Relaxed structures from a DFT study of the Σ67 (972)[-111] symmetric tilt grain boundary in fcc Cu

They can include metastable forms and reference structures, such as a clean host or a free molecule. Learned potentials proposed many of the starting structures, and made any amorphous part.

One form of the boundary (Cu154), relaxed in r2SCAN:
154
Lattice="6.1932 0 0 2.0644 11.9486 0 0 0 24.3287" pbc="T T T"
Cu 4.15 8.375 0.026
Cu 2.058 3.123 0.161
Cu 2.044 9.813 0.316
Cu 6.167 4.525 0.499
Cu 6.182 11.23 0.655
Cu 4.129 5.974 0.792
Cu 2.076 0.719 0.929
Cu 2.091 7.424 1.085
Cu 6.214 2.135 1.268
Cu 6.199 8.825 1.423
Cu 4.107 3.574 1.558
Cu 4.104 10.234 1.733
Cu 2.037 4.978 1.876
Cu 2.048 11.689 2.031
Cu 6.194 6.421 2.147
Cu 4.154 1.185 2.29
Cu 4.167 7.849 2.541
Cu 2.075 2.57 2.673
Cu 2.054 9.284 2.82
Cu 6.155 3.976 2.963
Cu 6.153 10.672 3.11
Cu 4.084 5.453 3.258
Cu 2.045 0.185 3.357
Cu 2.087 6.907 3.482
Cu 6.251 1.621 3.831
Cu 6.227 8.273 3.963
Cu 4.125 3.034 4.073
Cu 4.095 9.674 4.23
Cu 2 4.397 4.328
Cu 6.143 5.876 4.531
Cu 2.001 11.164 4.476
Cu 4.117 0.678 4.636
Cu 4.242 7.365 5.212
Cu 2.127 2.086 5.323
Cu 2.084 8.759 5.389
Cu 6.144 3.436 5.537
Cu 6.14 10.122 5.589
Cu 4.05 4.911 5.664
Cu 2.013 6.373 5.749
Cu 4.072 11.626 5.706
Cu 4.137 0.25 6.874
Cu 0.237 1.288 6.874
Cu 4.139 2.664 6.874
Cu 1.993 4.066 6.874
Cu 6.094 5.539 6.874
Cu 6.32 7.945 6.874
Cu 4.105 9.291 6.874
Cu 2.03 10.742 6.874
Cu 2.013 6.373 8
Cu 4.072 11.626 8.042
Cu 4.05 4.911 8.084
Cu 6.144 3.436 8.211
Cu 6.14 10.122 8.159
Cu 2.127 2.086 8.425
Cu 2.084 8.759 8.36
Cu 4.242 7.365 8.537
Cu 4.117 0.678 9.112
Cu 6.143 5.876 9.217
Cu 2.001 11.164 9.272
Cu 2 4.397 9.421
Cu 4.095 9.674 9.519
Cu 4.125 3.034 9.676
Cu 6.227 8.273 9.786
Cu 6.251 1.621 9.918
Cu 2.087 6.907 10.266
Cu 2.045 0.185 10.391
Cu 4.084 5.453 10.49
Cu 6.153 10.672 10.638
Cu 6.155 3.976 10.785
Cu 2.054 9.284 10.928
Cu 2.075 2.57 11.076
Cu 4.167 7.849 11.207
Cu 4.154 1.185 11.458
Cu 6.194 6.421 11.601
Cu 2.048 11.689 11.718
Cu 2.037 4.978 11.872
Cu 4.104 10.234 12.015
Cu 4.107 3.574 12.19
Cu 6.199 8.825 12.325
Cu 6.214 2.135 12.48
Cu 2.091 7.424 12.664
Cu 2.076 0.719 12.819
Cu 4.129 5.974 12.956
Cu 6.182 11.23 13.093
Cu 6.167 4.525 13.249
Cu 2.044 9.813 13.433
Cu 2.058 3.123 13.588
Cu 4.15 8.375 13.722
Cu 4.153 1.715 13.898
Cu 6.221 6.97 14.04
Cu 6.21 0.26 14.195
Cu 2.064 5.528 14.312
Cu 4.104 10.764 14.455
Cu 4.09 4.1 14.705
Cu 6.183 9.379 14.837
Cu 6.203 2.664 14.984
Cu 2.103 7.973 15.127
Cu 2.104 1.277 15.275
Cu 4.174 6.496 15.423
Cu 6.213 11.764 15.521
Cu 6.171 5.041 15.647
Cu 2.007 10.328 15.995
Cu 2.031 3.676 16.127
Cu 4.133 8.914 16.237
Cu 4.162 2.275 16.394
Cu 6.258 7.552 16.492
Cu 6.256 0.784 16.64
Cu 2.115 6.073 16.695
Cu 4.14 11.271 16.8
Cu 4.015 4.583 17.376
Cu 6.131 9.863 17.487
Cu 6.174 3.189 17.553
Cu 2.114 8.513 17.701
Cu 2.118 1.827 17.753
Cu 4.208 7.038 17.828
Cu 4.186 0.322 17.871
Cu 6.244 5.576 17.913
Cu 6.228 1.206 19.039
Cu 4.153 2.657 19.039
Cu 1.937 4.004 19.039
Cu 2.164 6.41 19.039
Cu 6.265 7.883 19.039
Cu 4.119 9.285 19.039
Cu 8.021 10.661 19.039
Cu 4.12 11.699 19.039
Cu 4.186 0.322 20.206
Cu 6.244 5.576 20.164
Cu 4.208 7.038 20.249
Cu 2.118 1.827 20.324
Cu 2.114 8.513 20.376
Cu 6.174 3.189 20.524
Cu 6.131 9.863 20.59
Cu 4.015 4.583 20.701
Cu 4.14 11.271 21.277
Cu 6.256 0.784 21.437
Cu 2.115 6.073 21.382
Cu 6.258 7.552 21.585
Cu 4.162 2.275 21.683
Cu 4.133 8.914 21.84
Cu 2.031 3.676 21.95
Cu 2.007 10.328 22.082
Cu 6.171 5.041 22.43
Cu 6.213 11.764 22.556
Cu 4.174 6.496 22.654
Cu 2.104 1.277 22.802
Cu 2.103 7.973 22.95
Cu 6.203 2.664 23.093
Cu 6.183 9.379 23.24
Cu 4.09 4.1 23.372
Cu 4.104 10.764 23.622
Cu 2.064 5.528 23.765
Cu 6.21 0.26 23.882
Cu 6.221 6.97 24.037
Cu 4.153 1.715 24.179

One form of the boundary (Cu156), relaxed in r2SCAN:
156
Lattice="6.1932 0 0 2.0644 11.9486 0 0 0 24.6151" pbc="T T T"
Cu 6.168 9.08 0.023
Cu 4.123 3.841 0.146
Cu 4.112 10.503 0.372
Cu 2.063 5.255 0.486
Cu 0 0 0.636
Cu 6.195 6.694 0.787
Cu 4.145 1.445 0.901
Cu 4.135 8.108 1.127
Cu 2.09 2.869 1.25
Cu 2.043 9.518 1.447
Cu 6.188 4.294 1.557
Cu 6.162 10.941 1.716
Cu 4.122 5.711 1.885
Cu 2.048 0.449 2.012
Cu 6.219 1.909 2.247
Cu 2.084 7.137 2.165
Cu 6.196 8.543 2.541
Cu 4.146 3.311 2.664
Cu 4.095 9.953 2.85
Cu 2.053 4.712 2.961
Cu 2.016 11.385 3.08
Cu 6.18 6.17 3.239
Cu 4.113 0.906 3.306
Cu 4.182 7.584 3.689
Cu 2.121 2.329 3.773
Cu 2.064 8.978 3.946
Cu 6.195 3.762 4.045
Cu 6.13 10.366 4.21
Cu 4.082 5.184 4.362
Cu 4.072 11.87 4.432
Cu 2.062 6.631 4.538
Cu 6.192 1.402 4.573
Cu 4.194 2.792 5.235
Cu 6.267 8.05 5.2
Cu 4.103 9.371 5.428
Cu 2.037 4.13 5.47
Cu 2.023 10.823 5.528
Cu 4.104 0.393 5.633
Cu 6.145 5.643 5.613
Cu 6.25 0.943 6.79
Cu 2.322 1.98 6.79
Cu 6.217 3.353 6.79
Cu 4.104 4.731 6.79
Cu 2.086 6.188 6.79
Cu 4.388 7.237 6.79
Cu 2.098 8.601 6.79
Cu 6.162 10.003 6.79
Cu 4.129 11.44 6.79
Cu 4.104 0.393 7.948
Cu 6.145 5.643 7.967
Cu 2.037 4.13 8.11
Cu 2.023 10.823 8.052
Cu 4.103 9.371 8.152
Cu 4.194 2.792 8.345
Cu 6.267 8.05 8.38
Cu 6.192 1.402 9.007
Cu 2.062 6.631 9.043
Cu 4.072 11.87 9.148
Cu 4.082 5.184 9.218
Cu 6.13 10.366 9.37
Cu 6.195 3.762 9.535
Cu 2.064 8.978 9.634
Cu 2.121 2.329 9.807
Cu 4.182 7.584 9.891
Cu 4.113 0.906 10.275
Cu 6.18 6.17 10.341
Cu 2.016 11.385 10.5
Cu 2.053 4.712 10.619
Cu 4.095 9.953 10.73
Cu 4.146 3.311 10.917
Cu 6.196 8.543 11.039
Cu 6.219 1.909 11.333
Cu 2.084 7.137 11.415
Cu 2.048 0.449 11.569
Cu 4.122 5.711 11.695
Cu 6.162 10.941 11.864
Cu 6.188 4.294 12.023
Cu 2.043 9.518 12.133
Cu 2.09 2.869 12.33
Cu 4.135 8.108 12.453
Cu 4.145 1.445 12.679
Cu 6.195 6.694 12.793
Cu 0 0 12.944
Cu 2.063 5.255 13.095
Cu 4.112 10.503 13.209
Cu 4.123 3.841 13.434
Cu 6.168 9.08 13.558
Cu 6.215 2.43 13.755
Cu 2.069 7.655 13.865
Cu 2.096 1.008 14.024
Cu 4.135 6.237 14.193
Cu 6.209 11.499 14.319
Cu 6.174 4.812 14.473
Cu 2.038 10.04 14.555
Cu 2.062 3.405 14.849
Cu 4.111 8.637 14.971
Cu 4.163 1.996 15.157
Cu 6.204 7.237 15.269
Cu 6.241 0.564 15.388
Cu 2.078 5.779 15.547
Cu 4.144 11.043 15.613
Cu 4.076 4.365 15.996
Cu 6.136 9.62 16.08
Cu 6.193 2.97 16.254
Cu 2.063 8.187 16.352
Cu 2.128 1.582 16.517
Cu 4.185 0.079 16.74
Cu 4.176 6.765 16.669
Cu 6.196 5.318 16.845
Cu 2.065 10.547 16.88
Cu 1.991 3.899 17.508
Cu 4.064 9.156 17.543
Cu 4.155 2.578 17.736
Cu 6.234 1.126 17.835
Cu 6.22 7.819 17.778
Cu 2.113 6.306 17.921
Cu 4.153 11.555 17.94
Cu 4.129 0.508 19.098
Cu 2.095 1.946 19.098
Cu 6.16 3.348 19.098
Cu 3.869 4.712 19.098
Cu 6.172 5.76 19.098
Cu 4.154 7.217 19.098
Cu 2.04 8.595 19.098
Cu 5.935 9.969 19.098
Cu 2.007 11.006 19.098
Cu 2.113 6.306 20.274
Cu 4.153 11.555 20.255
Cu 6.234 1.126 20.36
Cu 6.22 7.819 20.418
Cu 4.155 2.578 20.46
Cu 1.991 3.899 20.688
Cu 4.064 9.156 20.653
Cu 2.065 10.547 21.315
Cu 6.196 5.318 21.35
Cu 4.185 0.079 21.455
Cu 4.176 6.765 21.526
Cu 2.128 1.582 21.678
Cu 2.063 8.187 21.843
Cu 6.193 2.97 21.942
Cu 6.136 9.62 22.115
Cu 4.076 4.365 22.199
Cu 2.078 5.779 22.649
Cu 4.144 11.043 22.582
Cu 6.241 0.564 22.808
Cu 6.204 7.237 22.927
Cu 4.163 1.996 23.038
Cu 4.111 8.637 23.224
Cu 2.062 3.405 23.347
Cu 2.038 10.04 23.64
Cu 6.174 4.812 23.723
Cu 6.209 11.499 23.876
Cu 4.135 6.237 24.003
Cu 2.096 1.008 24.171
Cu 2.069 7.655 24.331
Cu 6.215 2.43 24.441

One form of the boundary (Cu156), relaxed in r2SCAN:
156
Lattice="6.1932 0 0 2.0644 11.9486 0 0 0 24.6359" pbc="T T T"
Cu 4.208 4.803 0.115
Cu 4.101 11.48 0.107
Cu 2.046 6.207 0.364
Cu 6.24 0.963 0.612
Cu 6.088 7.598 0.665
Cu 4.21 2.418 0.927
Cu 4.009 9.025 0.901
Cu 2.17 3.858 1.183
Cu 1.987 10.492 1.164
Cu 6.244 5.235 1.538
Cu 6.215 11.935 1.694
Cu 4.073 6.612 1.776
Cu 2.113 1.44 1.947
Cu 1.931 8.034 2.015
Cu 6.257 2.872 2.279
Cu 6.063 9.505 2.285
Cu 4.079 10.981 2.466
Cu 4.243 4.299 2.716
Cu 2.082 5.701 2.946
Cu 6.226 0.434 3.09
Cu 6.086 7.04 3.197
Cu 3.99 8.457 3.348
Cu 4.151 1.893 3.387
Cu 1.952 9.964 3.513
Cu 2.128 3.362 3.58
Cu 6.295 4.768 4.224
Cu 6.269 11.436 4.259
Cu 2.103 0.908 4.432
Cu 4.076 6.092 4.454
Cu 1.938 7.541 4.554
Cu 6.193 2.364 4.655
Cu 6.055 9.001 4.651
Cu 4.02 10.468 4.718
Cu 0.106 0.105 5.828
Cu 4.15 1.443 5.838
Cu 2.124 2.906 5.844
Cu 4.424 3.966 5.813
Cu 2.091 5.33 5.821
Cu 6.097 6.702 5.833
Cu 3.997 8.18 5.836
Cu 1.9 9.666 5.841
Cu 6.186 2.348 7.023
Cu 6.056 8.985 7.027
Cu 4.019 10.452 6.965
Cu 1.939 7.527 7.116
Cu 2.101 0.893 7.237
Cu 4.075 6.075 7.207
Cu 6.298 4.753 7.429
Cu 6.273 11.422 7.403
Cu 2.119 3.338 8.108
Cu 1.95 9.945 8.168
Cu 4.146 1.869 8.292
Cu 3.989 8.436 8.327
Cu 6.085 7.018 8.472
Cu 6.225 0.414 8.584
Cu 2.082 5.681 8.721
Cu 4.243 4.28 8.95
Cu 4.075 10.961 9.214
Cu 6.25 2.851 9.398
Cu 6.06 9.484 9.392
Cu 2.109 1.417 9.731
Cu 1.929 8.011 9.658
Cu 4.073 6.589 9.895
Cu 6.213 11.913 9.981
Cu 6.245 5.214 10.131
Cu 2.168 3.838 10.494
Cu 1.983 10.47 10.515
Cu 4.205 2.397 10.748
Cu 4.006 9.002 10.774
Cu 6.087 7.576 11.008
Cu 6.236 0.941 11.065
Cu 2.046 6.186 11.308
Cu 4.208 4.782 11.556
Cu 4.098 11.459 11.571
Cu 6.1 9.996 11.817
Cu 6.302 3.368 11.851
Cu 1.953 8.559 12.142
Cu 2.154 1.931 12.178
Cu 4.156 0.468 12.425
Cu 4.05 7.145 12.433
Cu 6.212 5.742 12.682
Cu 2.018 10.986 12.93
Cu 2.169 4.351 12.983
Cu 4.249 2.924 13.219
Cu 4.047 9.531 13.245
Cu 6.271 1.457 13.482
Cu 6.087 8.091 13.501
Cu 2.013 6.713 13.856
Cu 2.043 0.014 14.012
Cu 4.184 5.337 14.094
Cu 6.326 3.915 14.333
Cu 6.144 10.509 14.265
Cu 2.195 2.444 14.603
Cu 2.001 9.076 14.597
Cu 4.179 0.967 14.784
Cu 4.015 7.65 15.034
Cu 6.176 6.248 15.264
Cu 2.032 11.515 15.408
Cu 2.171 4.909 15.515
Cu 4.268 3.491 15.666
Cu 4.107 10.056 15.705
Cu 6.306 1.984 15.831
Cu 6.13 8.586 15.898
Cu 1.962 7.181 16.542
Cu 1.989 0.513 16.577
Cu 4.182 5.857 16.772
Cu 6.155 11.04 16.75
Cu 6.32 4.407 16.872
Cu 4.237 1.48 17.036
Cu 2.202 2.948 16.969
Cu 2.065 9.585 16.973
Cu 6.167 6.618 18.139
Cu 3.833 7.983 18.131
Cu 8.151 11.844 18.146
Cu 6.358 2.282 18.159
Cu 4.26 3.768 18.154
Cu 2.161 5.247 18.151
Cu 6.134 9.043 18.162
Cu 4.107 10.505 18.156
Cu 4.238 1.497 19.283
Cu 2.201 2.963 19.345
Cu 2.072 9.6 19.341
Cu 6.319 4.422 19.434
Cu 4.183 5.873 19.525
Cu 6.157 11.056 19.555
Cu 1.984 0.527 19.721
Cu 1.959 7.195 19.747
Cu 6.138 8.611 20.426
Cu 6.308 2.004 20.486
Cu 4.269 3.512 20.645
Cu 4.112 10.079 20.61
Cu 2.172 4.931 20.79
Cu 2.033 11.535 20.902
Cu 6.175 6.268 21.039
Cu 4.015 7.668 21.267
Cu 4.182 0.987 21.532
Cu 2.197 2.464 21.71
Cu 2.007 9.098 21.716
Cu 6.328 3.938 21.976
Cu 6.149 10.532 22.049
Cu 4.185 5.359 22.213
Cu 2.044 0.036 22.298
Cu 2.013 6.734 22.449
Cu 6.274 1.478 22.833
Cu 6.089 8.11 22.812
Cu 4.252 2.946 23.092
Cu 4.052 9.552 23.066
Cu 2.171 4.372 23.326
Cu 2.022 11.007 23.383
Cu 6.212 5.763 23.626
Cu 4.16 0.489 23.889
Cu 4.05 7.167 23.874
Cu 2.158 1.953 24.135
Cu 1.956 8.581 24.169
Cu 6.305 3.389 24.46
Cu 6.104 10.017 24.496

The cleaved cell (Cu154), relaxed in r2SCAN:
154
Lattice="6.1932 0 0 2.0644 11.9486 0 0 0 37.3287" pbc="T T F"
Cu 2.089 6.296 6.869
Cu 4.152 11.554 7.022
Cu 4.12 4.885 7.139
Cu 6.188 10.14 7.277
Cu 6.177 3.467 7.415
Cu 2.051 8.707 7.538
Cu 2.047 2.006 7.688
Cu 4.126 7.285 7.798
Cu 4.125 0.596 7.944
Cu 6.181 5.856 8.08
Cu 2.05 11.109 8.229
Cu 2.041 4.389 8.378
Cu 4.106 9.653 8.531
Cu 4.109 2.971 8.684
Cu 6.174 8.236 8.833
Cu 6.171 1.549 8.975
Cu 2.043 6.838 9.202
Cu 2.04 0.149 9.358
Cu 4.117 5.404 9.516
Cu 6.183 10.665 9.653
Cu 6.173 3.968 9.807
Cu 2.053 9.25 9.97
Cu 2.051 2.561 10.123
Cu 4.132 7.819 10.265
Cu 4.13 1.134 10.414
Cu 6.188 6.388 10.573
Cu 2.058 11.652 10.731
Cu 2.048 4.958 10.87
Cu 4.115 10.216 11.024
Cu 4.108 3.529 11.196
Cu 6.189 8.798 11.345
Cu 6.189 2.098 11.497
Cu 2.07 7.377 11.648
Cu 2.066 0.687 11.808
Cu 4.126 5.937 11.968
Cu 6.184 11.203 12.098
Cu 6.169 4.496 12.249
Cu 2.045 9.776 12.445
Cu 2.049 3.092 12.603
Cu 4.134 8.343 12.739
Cu 4.136 1.67 12.89
Cu 6.206 6.931 13.032
Cu 6.2 0.225 13.206
Cu 2.056 5.493 13.317
Cu 4.1 10.737 13.468
Cu 4.087 4.062 13.699
Cu 6.175 9.343 13.839
Cu 6.192 2.626 13.99
Cu 2.085 7.926 14.124
Cu 2.088 1.234 14.28
Cu 4.159 6.458 14.431
Cu 6.197 11.728 14.534
Cu 6.163 5.01 14.653
Cu 2.001 10.294 14.992
Cu 2.025 3.641 15.128
Cu 4.12 8.877 15.238
Cu 4.148 2.236 15.387
Cu 6.241 7.508 15.489
Cu 6.239 0.745 15.659
Cu 2.101 6.032 15.714
Cu 4.116 11.232 15.837
Cu 4.019 4.555 16.345
Cu 6.162 3.161 16.536
Cu 6.123 9.838 16.455
Cu 2.096 8.472 16.679
Cu 2.107 1.8 16.754
Cu 4.196 6.999 16.837
Cu 4.164 0.301 16.886
Cu 6.23 5.542 16.931
Cu 8.027 10.665 17.911
Cu 4.145 2.663 18.03
Cu 1.932 4.006 17.979
Cu 6.25 7.887 18.028
Cu 4.105 9.286 17.971
Cu 6.223 1.212 18.051
Cu 2.15 6.413 18.057
Cu 4.118 11.699 18.077
Cu 4.196 0.361 19.226
Cu 6.233 5.621 19.187
Cu 2.115 1.861 19.333
Cu 4.193 7.087 19.259
Cu 2.103 8.559 19.362
Cu 6.168 3.229 19.512
Cu 6.119 9.902 19.548
Cu 3.997 4.621 19.678
Cu 4.157 11.335 20.322
Cu 2.11 6.129 20.403
Cu 6.263 0.843 20.457
Cu 6.252 7.61 20.59
Cu 4.16 2.325 20.693
Cu 4.124 8.972 20.835
Cu 2.026 3.727 20.947
Cu 2.005 10.379 21.075
Cu 6.177 5.095 21.447
Cu 6.226 11.823 21.574
Cu 4.177 6.548 21.658
Cu 2.109 1.34 21.829
Cu 2.098 8.029 21.959
Cu 6.201 2.723 22.1
Cu 6.18 9.44 22.231
Cu 4.094 4.152 22.373
Cu 4.113 10.821 22.648
Cu 2.074 5.585 22.78
Cu 6.221 0.314 22.891
Cu 6.223 7.027 23.051
Cu 4.153 1.765 23.205
Cu 4.145 8.429 23.348
Cu 2.064 3.187 23.496
Cu 2.049 9.864 23.65
Cu 6.184 4.591 23.847
Cu 6.196 11.293 24.001
Cu 4.145 6.027 24.124
Cu 2.082 0.777 24.293
Cu 2.084 7.467 24.444
Cu 6.207 2.195 24.59
Cu 6.196 8.891 24.735
Cu 4.128 3.627 24.888
Cu 4.124 10.299 25.074
Cu 2.07 5.052 25.225
Cu 2.072 11.738 25.362
Cu 6.206 6.483 25.521
Cu 4.143 1.224 25.679
Cu 4.139 7.899 25.836
Cu 2.072 2.646 25.983
Cu 2.062 9.329 26.139
Cu 6.194 4.068 26.302
Cu 6.193 10.757 26.458
Cu 4.135 5.503 26.6
Cu 2.072 0.238 26.755
Cu 2.079 6.931 26.916
Cu 6.209 1.67 27.063
Cu 6.196 8.359 27.209
Cu 4.131 3.099 27.358
Cu 4.125 9.768 27.522
Cu 2.068 4.514 27.672
Cu 2.068 11.203 27.814
Cu 6.183 5.948 27.972
Cu 4.121 0.689 28.126
Cu 4.121 7.349 28.356
Cu 2.058 2.086 28.495
Cu 2.061 8.77 28.647
Cu 6.184 3.504 28.795
Cu 6.186 10.188 28.95
Cu 4.128 4.958 29.098
Cu 4.131 11.656 29.249
Cu 2.074 6.394 29.385
Cu 6.204 1.136 29.531
Cu 6.192 7.805 29.644
Cu 4.129 2.557 29.79
Cu 4.129 9.268 29.915
Cu 2.072 3.991 30.049
Cu 2.071 10.685 30.192
Cu 6.229 5.405 30.307
Cu 4.168 0.147 30.459

The cleaved cell (Cu154), relaxed in r2SCAN:
154
Lattice="6.1932 0 0 2.0644 11.9486 0 0 0 37.3287" pbc="T T F"
Cu 6.217 5.898 6.738
Cu 2.099 11.157 6.896
Cu 2.06 4.484 6.993
Cu 4.128 9.736 7.145
Cu 4.118 3.074 7.283
Cu 6.185 8.306 7.412
Cu 6.187 1.609 7.55
Cu 2.065 6.885 7.662
Cu 2.071 0.199 7.815
Cu 4.119 5.455 7.948
Cu 6.184 10.712 8.09
Cu 6.174 3.988 8.242
Cu 2.045 9.256 8.407
Cu 2.054 2.577 8.553
Cu 4.116 7.829 8.698
Cu 4.118 1.158 8.835
Cu 6.177 6.437 9.073
Cu 2.048 11.697 9.228
Cu 2.056 5.003 9.369
Cu 4.118 10.256 9.512
Cu 4.113 3.573 9.689
Cu 6.187 8.853 9.841
Cu 6.193 2.156 9.986
Cu 2.077 7.426 10.127
Cu 2.079 0.74 10.279
Cu 4.131 5.982 10.447
Cu 6.188 11.259 10.573
Cu 6.173 4.545 10.724
Cu 2.045 9.823 10.92
Cu 2.052 3.138 11.072
Cu 4.137 8.385 11.211
Cu 4.143 1.719 11.358
Cu 6.213 6.984 11.514
Cu 6.212 0.275 11.677
Cu 2.061 5.543 11.796
Cu 4.108 10.783 11.93
Cu 4.089 4.107 12.183
Cu 6.177 9.394 12.326
Cu 6.195 2.678 12.47
Cu 2.091 7.977 12.604
Cu 2.1 1.288 12.748
Cu 4.165 6.504 12.905
Cu 6.212 11.78 13.001
Cu 6.164 5.056 13.127
Cu 2.005 10.338 13.469
Cu 2.025 3.688 13.601
Cu 4.123 8.924 13.714
Cu 4.155 2.283 13.866
Cu 6.246 7.558 13.968
Cu 6.252 0.794 14.123
Cu 2.105 6.081 14.184
Cu 4.137 11.281 14.279
Cu 4.013 4.596 14.843
Cu 6.166 3.205 15.028
Cu 6.126 9.877 14.96
Cu 2.111 1.845 15.23
Cu 2.102 8.522 15.177
Cu 4.197 7.049 15.309
Cu 4.177 0.338 15.353
Cu 6.234 5.588 15.402
Cu 6.219 1.233 16.518
Cu 4.143 2.682 16.512
Cu 1.929 4.031 16.503
Cu 2.153 6.434 16.526
Cu 6.251 7.908 16.512
Cu 4.105 9.31 16.498
Cu 8.014 10.686 16.495
Cu 4.11 11.723 16.519
Cu 4.178 0.361 17.687
Cu 6.234 5.617 17.653
Cu 4.197 7.077 17.725
Cu 2.108 1.863 17.799
Cu 2.101 8.546 17.85
Cu 6.164 3.229 17.99
Cu 6.117 9.9 18.048
Cu 4.002 4.618 18.161
Cu 4.136 11.315 18.762
Cu 6.25 0.828 18.919
Cu 2.11 6.114 18.87
Cu 6.249 7.594 19.07
Cu 4.154 2.315 19.166
Cu 4.122 8.955 19.315
Cu 2.028 3.715 19.429
Cu 2 10.366 19.556
Cu 6.174 5.085 19.921
Cu 6.211 11.808 20.039
Cu 4.174 6.535 20.131
Cu 2.098 1.321 20.29
Cu 2.095 8.011 20.44
Cu 6.197 2.71 20.567
Cu 6.179 9.425 20.713
Cu 4.096 4.141 20.855
Cu 4.107 10.811 21.104
Cu 2.071 5.573 21.251
Cu 6.209 0.3 21.359
Cu 6.22 7.015 21.529
Cu 4.145 1.754 21.671
Cu 4.143 8.418 21.823
Cu 2.06 3.174 21.963
Cu 2.05 9.852 22.119
Cu 6.184 4.578 22.319
Cu 6.191 11.279 22.467
Cu 4.142 6.015 22.593
Cu 2.072 0.764 22.755
Cu 2.081 7.452 22.922
Cu 6.199 2.18 23.057
Cu 6.198 8.877 23.217
Cu 4.123 3.612 23.37
Cu 4.123 10.292 23.542
Cu 2.066 5.039 23.701
Cu 2.065 11.724 23.835
Cu 6.202 6.469 23.997
Cu 4.132 1.208 24.144
Cu 4.14 7.893 24.303
Cu 2.062 2.636 24.445
Cu 2.067 9.322 24.61
Cu 6.192 4.054 24.772
Cu 6.194 10.746 24.927
Cu 4.134 5.492 25.068
Cu 2.065 0.226 25.223
Cu 2.075 6.916 25.393
Cu 6.192 1.649 25.537
Cu 6.201 8.34 25.7
Cu 4.125 3.08 25.842
Cu 4.131 9.766 26.01
Cu 2.065 4.504 26.168
Cu 2.064 11.198 26.311
Cu 6.197 5.935 26.465
Cu 4.131 0.67 26.61
Cu 4.142 7.371 26.777
Cu 2.051 2.101 26.911
Cu 2.068 8.793 27.077
Cu 6.193 3.522 27.227
Cu 6.198 10.213 27.385
Cu 4.128 4.962 27.523
Cu 4.114 11.641 27.678
Cu 2.052 6.38 27.842
Cu 6.184 1.097 28.052
Cu 6.184 7.782 28.212
Cu 4.114 2.54 28.278
Cu 4.124 9.211 28.514
Cu 2.033 3.934 28.672
Cu 2.075 10.658 28.813
Cu 6.185 5.403 28.961
Cu 4.144 0.134 29.099
Cu 4.133 6.828 29.242
Cu 2.029 1.549 29.368
Cu 2.068 8.254 29.506
Cu 6.159 3.005 29.659
Cu 6.211 9.684 29.765
Cu 4.123 4.426 29.937
Cu 4.185 11.119 30.035
Cu 2.096 5.847 30.177
Cu 4.065 2.06 30.591
